Relaxed point defects in Al2CTe (I-42d)

Each is one defect in a periodic cell, named by the atoms that it adds and removes. Nearby atoms may have rearranged, and its site needn't be the most stable one. Unless it was free, the lattice is the bulk crystal's, which may come from another functional.

C in place of one Al atom (Al23C13Te12, charge +1), loosely relaxed in r2SCAN:
48
Lattice="2.7266 -8.1797 -5.0214 2.7266 8.1797 -5.0214 8.1797 -2.7266 5.0214" pbc="T T T"
C 5.379 0.376 -9.685
C 5.396 2.371 -7.855
C 5.499 -2.725 -7.515
Al 6.911 -1.972 -6.319
Al 4.187 -3.48 -6.199
Al 4.002 1.827 -6.234
C 2.749 -2.719 -5.015
C 8.228 -2.704 -5.023
Te 5.457 -0.012 -5.018
Te 10.828 0.058 -5.024
C 2.732 2.729 -5.019
Te 5.502 -5.433 -4.937
C 2.755 -6.802 -3.755
Al 7.479 -4.108 -3.833
Al 8.888 -1.35 -3.761
Al 7.447 1.367 -3.791
Al 3.498 4.1 -3.765
Al 3.437 -1.372 -3.697
Al 12.837 -4.048 -3.569
Te 5.502 -8.255 -2.685
C 8.208 -5.459 -2.543
Te 5.453 -2.75 -2.54
Te 10.824 -2.751 -2.463
C 8.189 0.021 -2.514
Te 5.522 2.744 -2.52
C 2.744 0.048 -2.44
Al 6.794 -6.24 -1.395
Al 4.144 -4.844 -1.427
Al 6.844 -0.728 -1.254
Al 9.554 0.765 -1.258
Al 6.852 4.739 -1.261
Al 9.522 -4.751 -1.237
Al 4.139 0.817 -1.204
Al 1.467 -0.598 -1.059
C 5.465 -5.502 -0.088
Te 2.765 -2.803 -0.075
Te 8.193 -2.733 -0.004
C 5.51 0.004 -0.004
Te 8.245 2.779 0.016
Al 10.104 -6.831 1.121
Al 6.218 -4.111 1.197
Al 6.23 1.368 1.248
Al 4.783 -1.366 1.256
Al 10.171 -1.357 1.288
C 5.522 -2.756 2.506
Te 8.241 0.017 2.538
Te 8.226 -5.396 2.563
Al 6.75 -1.825 3.747

C in place of one Al atom (Al23C13Te12, charge +2, atomic moments summing to 0.6 μB), loosely relaxed in r2SCAN:
48
Lattice="2.7266 -8.1797 -5.0214 2.7266 8.1797 -5.0214 8.1797 -2.7266 5.0214" pbc="T T T"
C 5.395 0.36 -9.677
C 5.427 2.378 -7.871
C 5.482 -2.746 -7.498
Al 6.859 -1.958 -6.307
Al 4.137 -3.491 -6.213
Al 4.009 1.834 -6.244
Te 5.549 -5.516 -4.965
C 2.744 -2.733 -5.02
C 8.213 -2.673 -5.046
Te 5.467 0.009 -5.012
Te 10.817 0.055 -5.04
C 2.742 2.729 -5.027
C 2.776 -6.81 -3.757
Al 7.488 -4.094 -3.831
Al 8.888 -1.334 -3.759
Al 7.445 1.378 -3.761
Al 3.489 4.093 -3.766
Al 3.45 -1.388 -3.725
Al 12.828 -4.053 -3.562
Te 5.526 -8.148 -2.659
C 8.215 -5.443 -2.544
Te 5.455 -2.775 -2.548
Te 10.82 -2.746 -2.473
C 2.757 0.025 -2.475
C 8.189 0.023 -2.505
Te 5.483 2.755 -2.497
Al 6.81 -6.171 -1.352
Al 4.136 -4.824 -1.389
Al 9.556 0.759 -1.251
Al 6.846 4.739 -1.255
Al 9.529 -4.741 -1.238
Al 1.451 -0.656 -1.151
Al 6.865 -0.749 -1.245
Al 4.158 0.741 -1.237
C 5.449 -5.48 -0.051
Te 2.75 -2.781 -0.051
Te 8.192 -2.742 0.004
C 5.519 -0.01 -0.009
Te 8.25 2.785 0.013
Al 10.107 -6.839 1.121
Al 6.202 -4.091 1.221
Al 6.23 1.371 1.242
Al 4.784 -1.355 1.262
Al 10.186 -1.369 1.265
C 5.508 -2.737 2.524
Te 8.243 -0.001 2.528
Te 8.215 -5.403 2.563
Al 6.758 -1.83 3.763

Te in place of one C atom (Al24C11Te13, charge +2), loosely relaxed in r2SCAN:
48
Lattice="2.7266 -8.1797 -5.0214 2.7266 8.1797 -5.0214 8.1797 -2.7266 5.0214" pbc="T T T"
C 5.432 -2.908 -7.38
Te 8.242 -0.052 -7.424
Al 6.795 -2.05 -6.223
Al 4.119 2.04 -6.224
Al 4.077 -3.632 -6.141
Te 5.527 0.024 -5.097
Te 5.547 -5.505 -4.982
C 2.737 -2.761 -5.01
C 8.188 -2.739 -4.999
Te 13.617 -2.727 -5.015
Te 10.89 0.061 -4.954
Te 5.374 5.47 -4.986
Al 3.621 -1.381 -3.907
Al 8.896 -1.361 -3.769
Al 7.467 1.378 -3.768
Al 7.487 -4.087 -3.723
Al 3.425 4.036 -3.724
Al 12.533 -4.434 -3.382
Al 3.799 -6.517 -3.341
C 2.898 -0.002 -2.696
Te 10.834 2.705 -2.572
C 8.194 -5.475 -2.492
Te 5.487 -2.726 -2.512
C 8.193 0.012 -2.52
Te 5.47 2.739 -2.542
C 2.732 -5.281 -2.357
Te 10.861 -2.681 -2.406
Al 1.67 -1.035 -1.676
Al 6.83 -0.735 -1.282
Al 4.144 0.738 -1.346
Al 6.766 4.74 -1.286
Al 6.832 -6.149 -1.215
Al 9.539 -4.758 -1.22
Al 9.536 0.723 -1.247
Al 4.109 -4.579 -1.126
C 5.455 0.015 -0.062
Te 8.099 2.708 -0.058
C 5.462 -5.43 0.016
Te 8.165 -2.737 -0.002
C 10.895 0.01 -0.005
Al 4.61 -1.314 1.106
Al 6.156 -4.036 1.222
Al 10.191 -1.411 1.166
Al 6.147 1.372 1.22
Al 10.183 -6.786 1.298
C 5.266 -2.698 2.361
Te 8.215 0.016 2.407
Al 6.459 -1.636 3.399

Te in place of one Al atom (Al23C12Te13, charge +3), relaxed in r2SCAN:
48
Lattice="2.7266 -8.1797 -5.0214 2.7266 8.1797 -5.0214 8.1797 -2.7266 5.0214" pbc="T T T"
C 5.436 -2.71 -7.52
C 5.39 2.816 -7.496
Te 8.325 -0.001 -7.379
Al 4.039 -3.434 -6.321
Al 6.766 -1.993 -6.24
Al 4.03 1.961 -6.22
Te 5.69 -5.432 -5.266
C 8.181 -2.686 -5.03
Te 5.463 0.047 -5.026
C 8.141 2.747 -4.973
Te 5.423 5.463 -4.98
Te 3.597 -6.777 -3.796
Al 3.492 -1.372 -3.816
Al 8.904 -1.338 -3.754
Al 3.414 4.092 -3.751
Al 12.808 -4.13 -3.729
Al 7.511 -4.041 -3.735
Al 7.45 1.349 -3.737
C 2.746 -0.049 -2.551
C 8.19 -5.436 -2.509
Te 5.459 -2.758 -2.548
Te 10.902 -2.687 -2.519
C 8.177 0.002 -2.496
Te 10.873 2.696 -2.485
C 8.153 5.449 -2.507
Te 5.351 2.76 -2.436
Al 9.547 -4.683 -1.266
Al 1.404 -0.821 -1.345
Al 6.855 -0.779 -1.25
Al 4.141 0.559 -1.303
Al 6.83 -6.046 -1.21
Al 4.101 -4.62 -1.186
Al 9.518 0.716 -1.221
Al 6.808 4.724 -1.242
C 10.874 5.357 -0.068
Te 8.12 -8.172 -0.047
C 10.906 -5.446 -0.03
Te 8.177 -2.745 0.022
C 5.496 -0.034 -0.009
C 10.88 0.001 0.026
Te 8.158 2.726 -0.008
Al 10.093 -6.727 1.208
Al 4.776 -1.403 1.203
Al 6.189 -4.085 1.285
Al 10.172 -1.385 1.262
Al 6.184 1.356 1.265
Te 8.194 -0.013 2.522
Al 6.78 -1.947 3.709

Te in place of one Al atom (Al23C12Te13, charge +1), relaxed in r2SCAN:
48
Lattice="2.7266 -8.1797 -5.0214 2.7266 8.1797 -5.0214 8.1797 -2.7266 5.0214" pbc="T T T"
C 5.454 -2.717 -7.503
Al 4.076 -3.456 -6.272
Al 6.85 -1.981 -6.284
Al 4.025 2.069 -6.196
Te 5.484 0.065 -5.089
Te 5.426 -5.515 -5
C 8.186 -2.728 -5.009
Te 5.433 5.476 -4.998
Al 3.494 -1.33 -3.821
Al 8.927 -1.342 -3.774
Al 7.437 1.37 -3.773
Al 7.47 -4.082 -3.741
Al 12.839 -4.13 -3.739
Al 3.443 4.099 -3.731
Te 3.333 -6.958 -3.498
Te 5.461 -2.716 -2.554
Te 5.764 -8.356 -2.464
C 8.189 -5.464 -2.521
Te 10.92 -2.67 -2.499
C 2.746 -0.003 -2.549
C 8.191 0.021 -2.532
Te 10.873 2.742 -2.503
C 8.195 5.385 -2.547
C 2.596 -5.202 -2.428
Te 5.394 2.739 -2.449
Al 6.838 -6.199 -1.252
Al 9.545 -4.698 -1.287
Al 1.393 -0.767 -1.329
Al 6.844 -0.739 -1.299
Al 4.1 0.664 -1.257
Al 6.821 4.728 -1.264
Al 4.104 -4.61 -1.196
Al 9.512 0.761 -1.242
C 10.837 5.357 -0.124
Te 8.227 -8.179 0.012
C 5.451 -5.465 -0.022
C 10.913 -5.409 -0.036
Te 8.185 -2.727 -0.032
C 5.5 -0.023 -0.042
C 10.848 0.041 0.044
Te 8.155 2.733 0.005
Al 10.107 -6.7 1.21
Al 6.217 -4.125 1.237
Al 4.839 -1.427 1.196
Al 6.183 1.343 1.248
Al 10.143 -1.358 1.262
Te 8.181 -0.004 2.52
Al 6.783 -1.985 3.682

Te in place of one Al atom (Al23C12Te13, charge +2, atomic moments summing to 0.6 μB), relaxed in r2SCAN:
48
Lattice="2.7266 -8.1797 -5.0214 2.7266 8.1797 -5.0214 8.1797 -2.7266 5.0214" pbc="T T T"
C 5.446 -2.73 -7.51
Te 8.472 -0.143 -7.382
Al 4.045 -3.45 -6.303
Al 6.811 -2.01 -6.263
Al 4.023 2.023 -6.221
Te 5.506 -5.484 -5.11
Te 5.488 0.058 -5.096
C 8.18 -2.727 -5.014
C 8.163 2.734 -5.016
Te 5.426 5.482 -4.975
Al 3.496 -1.339 -3.833
Al 8.909 -1.347 -3.765
Al 7.433 1.367 -3.762
Al 7.48 -4.066 -3.726
Al 12.827 -4.141 -3.739
Al 3.436 4.082 -3.741
Te 3.476 -6.86 -3.628
Te 5.455 -2.721 -2.555
C 2.747 -0.02 -2.557
C 8.189 -5.453 -2.512
Te 10.918 -2.68 -2.519
C 8.181 0.014 -2.523
Te 10.869 2.737 -2.5
C 8.177 5.408 -2.521
C 2.62 -5.249 -2.445
Te 5.388 2.734 -2.449
Al 9.546 -4.683 -1.282
Al 1.4 -0.784 -1.336
Al 6.846 -0.751 -1.279
Al 4.121 0.628 -1.287
Al 6.815 4.709 -1.251
Al 6.838 -6.12 -1.227
Al 4.104 -4.6 -1.187
Al 9.51 0.744 -1.239
C 10.854 5.361 -0.092
Te 8.186 -8.176 0.002
C 10.907 -5.419 -0.039
Te 8.177 -2.734 -0.011
C 5.491 -0.025 -0.029
C 10.86 0.022 0.027
Te 8.15 2.725 0.008
Al 10.102 -6.697 1.212
Al 4.818 -1.416 1.204
Al 6.204 -4.104 1.259
Al 10.153 -1.37 1.253
Al 6.177 1.345 1.257
Te 8.183 -0.014 2.518
Al 6.781 -1.971 3.702

Al in place of one C atom (Al25C11Te12, charge -1), relaxed in r2SCAN:
48
Lattice="2.7266 -8.1797 -5.0214 2.7266 8.1797 -5.0214 8.1797 -2.7266 5.0214" pbc="T T T"
Al 4.62 -1.632 -8.46
Te 8.215 -0.025 -7.459
C 5.474 -2.954 -7.33
C 5.422 2.929 -7.348
Al 6.857 -2.063 -6.236
Al 4.084 2.051 -6.23
Al 4.092 -3.659 -6.144
Te 5.546 0.006 -5.12
Te 5.356 5.496 -5.067
C 2.74 -2.775 -5.006
C 8.232 -2.738 -4.987
Te 5.533 -5.534 -4.912
Al 3.619 -1.389 -3.902
Al 7.5 -4.116 -3.758
Al 8.956 -1.352 -3.761
Al 7.472 1.364 -3.779
Al 3.462 4.067 -3.738
Al 3.546 -6.595 -3.425
C 2.944 0.019 -2.744
C 8.196 -5.48 -2.482
Te 5.5 -2.731 -2.512
C 8.191 0.006 -2.513
Te 5.48 2.733 -2.546
Te 10.829 2.748 -2.54
Te 10.89 -2.704 -2.428
Al 1.604 -0.784 -1.609
Al 6.825 -0.733 -1.269
Al 4.125 0.761 -1.334
Al 6.817 4.723 -1.273
Al 6.818 -6.182 -1.22
Al 9.559 -4.749 -1.233
Al 9.519 0.78 -1.24
Al 4.077 -4.589 -1.122
C 5.434 0.004 -0.058
Te 8.171 -8.111 -0.001
C 5.446 -5.439 -0.001
Te 8.154 -2.741 -0.003
C 10.882 0.036 0
Te 8.109 2.732 0.028
Al 10.875 5.458 -0.017
Al 4.567 -1.32 1.12
Al 6.137 -4.059 1.22
Al 10.186 -1.376 1.18
Al 6.163 1.355 1.223
Al 10.123 -6.78 1.314
C 5.229 -2.715 2.308
Te 8.189 -0.016 2.461
Al 6.498 -1.853 3.479

Al in place of one Te atom (Al25C12Te11, charge +1, atomic moments summing to 0.7 μB), relaxed in r2SCAN:
48
Lattice="2.7266 -8.1797 -5.0214 2.7266 8.1797 -5.0214 8.1797 -2.7266 5.0214" pbc="T T T"
C 5.465 -2.729 -7.505
Te 8.108 0.002 -7.465
C 5.455 2.708 -7.51
Al 4.09 -3.484 -6.269
Al 6.85 -2.081 -6.232
Al 4.063 2.062 -6.244
Te 5.453 -5.463 -5.009
C 8.233 -2.78 -5.007
Al 5.478 -0.056 -5.019
Te 10.893 -0.011 -5.032
Al 3.459 -6.826 -3.766
Al 7.45 -4.115 -3.766
Al 12.925 -4.092 -3.761
Al 3.354 -1.39 -3.801
Al 8.927 -1.369 -3.781
Al 7.52 1.41 -3.828
Al 3.473 4.099 -3.757
Te 5.458 -2.641 -2.606
Te 5.461 2.657 -2.569
C 8.18 -5.468 -2.523
Te 10.988 -2.741 -2.453
C 2.725 0.007 -2.538
C 8.163 0 -2.546
Al 6.827 -6.185 -1.274
Al 4.09 -4.684 -1.268
Al 9.534 -4.733 -1.274
Al 1.366 -0.74 -1.265
Al 6.801 -0.721 -1.263
Al 4.081 0.726 -1.259
Al 9.521 0.767 -1.276
Al 6.856 4.678 -1.271
C 10.872 -5.5 -0.018
C 5.491 -5.39 -0.045
Te 2.727 -2.717 0.004
Te 8.193 -2.712 -0.039
C 0.009 -0.008 -0.008
C 5.435 -0.007 0.006
C 10.876 0.035 0.007
Te 8.183 2.725 0.021
Al 6.219 -4.047 1.234
Al 10.154 -1.349 1.244
Al 10.135 -6.846 1.262
Al 4.704 -1.363 1.269
Al 6.192 1.348 1.253
Te 8.182 -5.445 2.493
C 5.459 -2.723 2.504
Te 8.176 -0.01 2.513
Al 6.823 -1.994 3.766

Al in place of one Te atom (Al25C12Te11, charge +3), loosely relaxed in r2SCAN:
48
Lattice="2.7266 -8.1797 -5.0214 2.7266 8.1797 -5.0214 8.1797 -2.7266 5.0214" pbc="T T T"
C 5.377 -2.633 -7.379
Te 8.104 0.034 -7.432
Al 4.078 -3.804 -6.288
Al 4.022 2.219 -6.349
Al 6.94 -2.029 -6.232
Al 4.406 -1.293 -5.969
C 2.857 -2.668 -5.108
C 8.251 -2.756 -4.996
Te 5.436 5.502 -4.971
Te 5.52 -5.517 -4.949
Al 12.917 -4.071 -3.85
Al 8.862 -1.25 -3.861
Al 3.462 -6.814 -3.734
Al 7.475 -4.085 -3.742
Al 7.583 1.544 -3.695
Al 3.464 4.151 -3.739
Al 3.445 -1.406 -3.597
C 8.148 0.047 -2.555
Te 5.43 2.677 -2.574
C 8.198 -5.455 -2.513
C 2.764 -5.412 -2.494
Te 5.486 -2.678 -2.52
Te 10.986 -2.626 -2.542
C 2.751 0.034 -2.499
Al 9.536 -4.706 -1.279
Al 1.386 -0.707 -1.25
Al 6.806 -0.706 -1.261
Al 9.528 0.793 -1.286
Al 6.874 4.696 -1.281
Al 6.842 -6.164 -1.24
Al 4.1 -4.654 -1.223
Al 4.12 0.727 -1.242
Te 8.226 -8.145 0.004
C 5.491 -5.383 -0.013
Te 8.236 -2.697 -0.045
C 0.032 0.027 -0.007
C 5.459 0 0.019
C 10.897 0.056 0.015
Te 8.197 2.74 0.013
Al 10.215 -6.772 1.249
Al 6.247 -4.004 1.229
Al 10.217 -1.372 1.228
Al 4.711 -1.338 1.29
Al 6.188 1.366 1.256
Te 8.153 -0.081 2.429
Te 8.228 -5.419 2.473
C 5.475 -2.703 2.509
Al 6.827 -1.991 3.774

Al in place of one Te atom (Al25C12Te11, charge +5), loosely relaxed in r2SCAN:
48
Lattice="2.7266 -8.1797 -5.0214 2.7266 8.1797 -5.0214 8.1797 -2.7266 5.0214" pbc="T T T"
C 5.347 -2.691 -7.285
Te 8.013 0.004 -7.268
Al 7.05 -2.228 -6.272
Al 4.064 2.441 -6.307
Al 4.092 -4.019 -6.232
Al 4.219 -1.578 -6.061
C 2.848 -2.714 -5.134
C 2.752 -8.143 -4.988
C 8.358 -2.802 -4.963
Te 5.558 -5.601 -4.855
Te 5.428 5.538 -4.944
Al 8.826 -1.181 -3.912
Al 12.941 -4.07 -3.815
Al 3.443 -6.834 -3.667
Al 7.524 -4.111 -3.744
Al 7.609 1.635 -3.738
Al 3.466 4.149 -3.706
Al 3.157 -1.531 -3.486
Te 5.514 -2.482 -2.771
C 8.155 0.121 -2.593
Te 5.425 2.685 -2.576
C 8.193 -5.486 -2.518
C 2.79 -5.35 -2.503
C 2.715 0.057 -2.51
Te 11.136 -2.573 -2.392
Al 9.5 -4.72 -1.297
Al 4.124 -4.552 -1.274
Al 6.804 -0.643 -1.306
Al 4.118 0.708 -1.261
Al 9.524 0.84 -1.305
Al 6.962 4.65 -1.264
Al 6.833 -6.144 -1.244
Al 1.375 -0.654 -1.214
C 5.507 -5.282 -0.066
Te 8.243 -2.668 -0.141
Te 8.218 -8.168 -0.033
C 5.454 -0.012 0.012
C 10.873 0.11 0.024
Te 8.232 2.723 0.065
Al 10.163 -6.834 1.211
Al 6.285 -3.936 1.184
Al 10.191 -1.357 1.194
Al 6.187 1.346 1.248
Al 4.725 -1.342 1.306
Te 8.127 -0.129 2.405
Te 8.269 -5.365 2.452
C 5.499 -2.703 2.508
Al 6.839 -2.013 3.788

Al in place of one Te atom (Al25C12Te11, charge -1), loosely relaxed in r2SCAN:
48
Lattice="2.7266 -8.1797 -5.0214 2.7266 8.1797 -5.0214 8.1797 -2.7266 5.0214" pbc="T T T"
C 5.468 -2.712 -7.512
Te 8.136 -0.01 -7.503
C 5.445 2.719 -7.53
Al 4.082 -3.442 -6.282
Al 6.754 -1.982 -6.115
Al 4.155 2 -6.121
Te 5.439 -5.46 -5.042
C 8.21 -2.782 -5.019
Al 5.436 -0.004 -5.041
Te 10.88 -0.012 -5.034
Al 7.443 1.305 -3.952
Al 3.446 -1.307 -3.944
Al 3.451 -6.815 -3.77
Al 7.435 -4.103 -3.776
Al 12.908 -4.088 -3.757
Al 8.892 -1.379 -3.788
Al 3.456 4.1 -3.748
Te 5.436 -2.679 -2.58
Te 5.466 2.664 -2.563
C 8.177 -5.472 -2.55
Te 10.961 -2.722 -2.481
C 2.725 -0.014 -2.545
C 8.168 0.005 -2.549
C 8.171 5.442 -2.527
Al 6.823 -6.191 -1.296
Al 4.104 -4.721 -1.282
Al 9.538 -4.732 -1.305
Al 1.368 -0.742 -1.276
Al 6.813 -0.734 -1.29
Al 4.081 0.719 -1.284
Al 9.531 0.743 -1.277
Al 6.809 4.68 -1.278
C 10.848 -5.502 -0.038
C 5.504 -5.41 -0.049
Te 2.726 -2.734 -0.012
Te 8.197 -2.723 -0.049
C 5.443 -0.016 -0.018
C 10.872 0.054 0.004
Te 8.18 2.728 -0.003
Al 6.207 -4.085 1.236
Al 10.198 -1.36 1.222
Al 6.196 1.347 1.227
Al 10.151 -6.828 1.253
Al 4.696 -1.366 1.25
Te 8.18 -5.455 2.499
Te 8.18 -0.014 2.501
Al 6.806 -1.996 3.759
C 8.18 -2.734 5.005

Al in place of one Te atom (Al25C12Te11, charge -3), loosely relaxed in r2SCAN:
48
Lattice="2.7266 -8.1797 -5.0214 2.7266 8.1797 -5.0214 8.1797 -2.7266 5.0214" pbc="T T T"
C 5.452 -2.698 -7.552
Te 8.165 0.001 -7.542
Al 4.121 -3.354 -6.234
Al 6.702 -1.925 -6.102
Al 4.231 1.935 -6.091
Te 5.455 -5.463 -5.061
C 8.2 -2.764 -5.014
C 13.599 -2.722 -5.025
Te 10.889 -0.012 -5.015
C 2.727 2.75 -4.994
Al 5.45 -0.011 -4.859
Al 3.483 -1.238 -3.862
Al 7.421 1.223 -3.863
Al 3.46 -6.793 -3.793
Al 7.446 -4.106 -3.775
Al 12.87 -4.083 -3.758
Al 8.908 -1.402 -3.761
Al 3.447 4.107 -3.749
Te 5.442 -2.765 -2.55
Te 5.477 2.727 -2.565
C 2.729 -5.46 -2.541
C 8.198 -5.479 -2.544
Te 10.948 -2.717 -2.467
C 2.65 0.009 -2.492
C 8.248 -0.035 -2.496
Te 10.917 2.713 -2.501
Al 6.795 -0.743 -1.354
Al 4.128 0.715 -1.363
Al 6.829 -6.194 -1.283
Al 9.541 -4.714 -1.276
Al 6.768 4.726 -1.293
Al 4.098 -4.809 -1.242
Al 1.332 -0.73 -1.241
Al 9.586 0.693 -1.246
C 5.466 -0.007 -0.05
Te 8.179 2.742 -0.062
C 5.502 -5.471 0.006
C 10.861 -5.443 -0.002
Te 2.733 -2.734 -0.021
Te 8.17 -2.726 -0.018
Al 10.202 -6.806 1.25
Al 4.705 -1.349 1.212
Al 6.214 1.356 1.206
Al 6.193 -4.114 1.26
Al 10.182 -1.353 1.252
C 5.438 -2.716 2.482
Te 8.18 0.014 2.523
Al 6.791 -1.972 3.756

Al in place of one Te atom (Al25C12Te11, charge +2, atomic moments summing to 0.4 μB), relaxed in r2SCAN:
48
Lattice="2.7266 -8.1797 -5.0214 2.7266 8.1797 -5.0214 8.1797 -2.7266 5.0214" pbc="T T T"
C 5.465 -2.722 -7.496
Te 8.103 0.001 -7.459
C 5.452 2.71 -7.516
Al 6.951 -2.143 -6.361
Al 3.979 2.128 -6.36
Al 4.09 -3.496 -6.263
Te 5.453 -5.47 -5.019
C 8.229 -2.779 -5.026
Al 5.442 0.014 -4.663
Al 3.456 -6.833 -3.768
Al 7.441 -4.124 -3.781
Al 12.921 -4.078 -3.756
Al 3.285 -1.404 -3.788
Al 8.953 -1.375 -3.785
Al 7.613 1.415 -3.822
Al 3.48 4.102 -3.758
Te 5.472 -2.599 -2.64
Te 5.451 2.596 -2.612
C 8.177 -5.462 -2.533
C 2.708 0.007 -2.527
C 8.182 -0.011 -2.538
Te 10.978 -2.739 -2.446
Al 6.831 -6.174 -1.284
Al 4.074 -4.683 -1.263
Al 9.524 -4.737 -1.276
Al 1.353 -0.747 -1.255
Al 6.809 -0.718 -1.25
Al 9.513 0.777 -1.263
Al 6.897 4.672 -1.273
Al 4.068 0.71 -1.242
C 5.496 -5.376 -0.061
Te 8.191 -2.716 -0.057
Te 8.16 -8.19 -0.029
C 10.867 -5.505 -0.026
Te 2.731 -2.721 0.005
C 0.004 -0.007 -0.006
C 5.435 -0.008 0.009
C 10.886 0.025 0.012
Te 8.181 2.722 0.029
Al 10.124 -6.85 1.246
Al 6.23 -4.035 1.222
Al 10.136 -1.354 1.247
Al 4.712 -1.366 1.267
Al 6.185 1.345 1.257
Te 8.176 -5.453 2.494
C 5.47 -2.723 2.497
Te 8.181 -0.007 2.511
Al 6.833 -1.992 3.758

Al in place of one Te atom (Al25C12Te11, charge +4, atomic moments summing to 0.4 μB), loosely relaxed in r2SCAN:
48
Lattice="2.7266 -8.1797 -5.0214 2.7266 8.1797 -5.0214 8.1797 -2.7266 5.0214" pbc="T T T"
Te 8.076 0.024 -7.356
C 5.354 -2.652 -7.339
Al 4.088 -3.915 -6.269
Al 6.994 -2.118 -6.267
Al 4.028 2.333 -6.35
Al 4.293 -1.442 -6.03
C 2.871 -2.68 -5.126
C 2.761 -8.144 -5.016
C 8.295 -2.773 -4.984
Te 5.422 5.519 -4.966
Te 5.539 -5.553 -4.912
Al 8.85 -1.219 -3.879
Al 12.928 -4.068 -3.844
Al 3.457 -6.821 -3.706
Al 7.495 -4.092 -3.741
Al 7.594 1.587 -3.701
Al 3.46 4.153 -3.726
Al 3.336 -1.476 -3.53
Te 5.502 -2.622 -2.578
C 8.145 0.074 -2.567
Te 5.421 2.683 -2.564
C 8.196 -5.465 -2.514
C 2.779 -5.38 -2.501
Te 11.039 -2.596 -2.5
C 2.745 0.046 -2.511
Al 9.524 -4.708 -1.29
Al 6.807 -0.682 -1.269
Al 9.52 0.814 -1.293
Al 6.911 4.675 -1.276
Al 6.842 -6.15 -1.233
Al 4.113 -4.609 -1.238
Al 1.385 -0.682 -1.24
Al 4.122 0.72 -1.248
Te 8.244 -2.687 -0.09
Te 8.224 -8.155 -0.022
C 5.497 -5.343 -0.027
C 5.456 -0.004 0.022
C 10.884 0.082 0.017
Te 8.213 2.736 0.031
Al 10.194 -6.795 1.228
Al 6.265 -3.975 1.211
Al 10.206 -1.368 1.207
Al 4.71 -1.339 1.3
Al 6.186 1.361 1.255
Te 8.142 -0.103 2.42
Te 8.25 -5.392 2.476
C 5.484 -2.702 2.508
Al 6.833 -2.001 3.777

Al in place of one Te atom (Al25C12Te11, charge -2, atomic moments summing to 0.4 μB), loosely relaxed in r2SCAN:
48
Lattice="2.7266 -8.1797 -5.0214 2.7266 8.1797 -5.0214 8.1797 -2.7266 5.0214" pbc="T T T"
C 5.459 -2.725 -7.536
Te 8.162 -0.008 -7.515
Al 4.095 -3.412 -6.268
Al 6.719 -1.947 -6.123
Al 4.198 1.956 -6.125
Te 5.447 -5.459 -5.037
C 8.192 -2.771 -5.021
C 13.62 -2.728 -5.016
Al 5.45 0.003 -4.992
Te 10.886 -0.009 -5.02
Al 3.493 -1.268 -3.908
Al 7.415 1.261 -3.907
Al 3.454 -6.806 -3.759
Al 7.437 -4.096 -3.769
Al 8.879 -1.383 -3.777
Al 3.458 4.091 -3.751
Al 12.889 -4.087 -3.743
Te 5.473 2.69 -2.554
C 8.185 -5.469 -2.537
C 2.728 -5.438 -2.524
Te 5.441 -2.715 -2.546
Te 10.94 -2.711 -2.486
C 2.706 -0.007 -2.503
C 8.2 -0.007 -2.511
Te 10.916 2.726 -2.5
C 8.17 5.449 -2.518
Al 6.828 -6.194 -1.276
Al 4.106 -4.753 -1.258
Al 9.545 -4.714 -1.29
Al 6.819 -0.739 -1.294
Al 4.098 0.727 -1.29
Al 9.56 0.715 -1.256
Al 6.784 4.697 -1.277
Al 1.36 -0.733 -1.244
C 10.863 -5.466 -0.024
C 5.502 -5.44 -0.014
Te 2.733 -2.731 -0.01
Te 8.191 -2.726 -0.018
C 5.459 -0.011 -0.018
C 10.899 0.031 0.011
Te 8.181 2.732 -0.023
Al 4.704 -1.357 1.248
Al 10.218 -1.368 1.236
Al 6.208 1.356 1.23
Al 10.179 -6.8 1.253
Al 6.199 -4.105 1.261
Te 8.184 -0.007 2.512
Al 6.801 -1.986 3.773
